Relaxed point defects in NbSe2 (R3m)

Each is one defect in a periodic cell, named by the atoms that it adds and removes. Nearby atoms may have rearranged, and its site needn't be the most stable one. Unless it was free, the lattice is the bulk crystal's, which may come from another functional.

One Se vacancy (Nb16Se31, net moment 5.7 μB), relaxed in r2SCAN+rVV10:
47
Lattice="6.946 -4.0103 -6.4601 0 8.0206 -6.4601 6.946 4.0103 6.4601" pbc="T T T"
Se 6.946 4.01 -7.58
Nb 5.259 -0.983 -6.47
Nb 8.633 -0.983 -6.47
Nb 6.946 1.717 -6.533
Nb 3.501 2.021 -6.495
Nb 10.391 2.021 -6.495
Nb 1.778 5.046 -6.47
Nb 12.114 5.046 -6.47
Nb 4.96 5.157 -6.533
Nb 8.932 5.157 -6.533
Nb 3.465 7.968 -6.47
Nb 6.946 7.989 -6.495
Nb 10.427 7.968 -6.47
Se 6.946 -2.013 -4.784
Se 5.205 1.03 -4.795
Se 8.687 1.03 -4.795
Se 3.494 3.993 -4.795
Se 10.398 3.993 -4.795
Se 1.73 7.022 -4.784
Se 5.235 7.008 -4.795
Se 8.657 7.008 -4.795
Se 12.162 7.022 -4.784
Se 5.195 -0.958 -1.742
Se 8.697 -0.958 -1.742
Se 6.946 2.011 -1.671
Se 1.768 4.978 -1.742
Se 5.215 5.01 -1.671
Se 8.678 5.01 -1.671
Se 12.124 4.978 -1.742
Se 3.519 8.011 -1.742
Se 10.373 8.011 -1.742
Se 3.455 1.995 -1.643
Se 10.437 1.995 -1.643
Se 6.946 8.041 -1.643
Nb 5.203 3.004 -0.005
Nb 8.689 3.004 -0.005
Nb 6.946 6.023 -0.005
Se 3.454 1.994 1.635
Se 6.946 1.988 1.647
Se 10.438 1.994 1.635
Se 5.194 5.022 1.647
Se 8.698 5.022 1.647
Se 6.946 8.042 1.635
Se 5.222 3.015 4.778
Se 8.67 3.015 4.778
Se 6.946 6.001 4.778
Nb 6.946 4.01 6.453
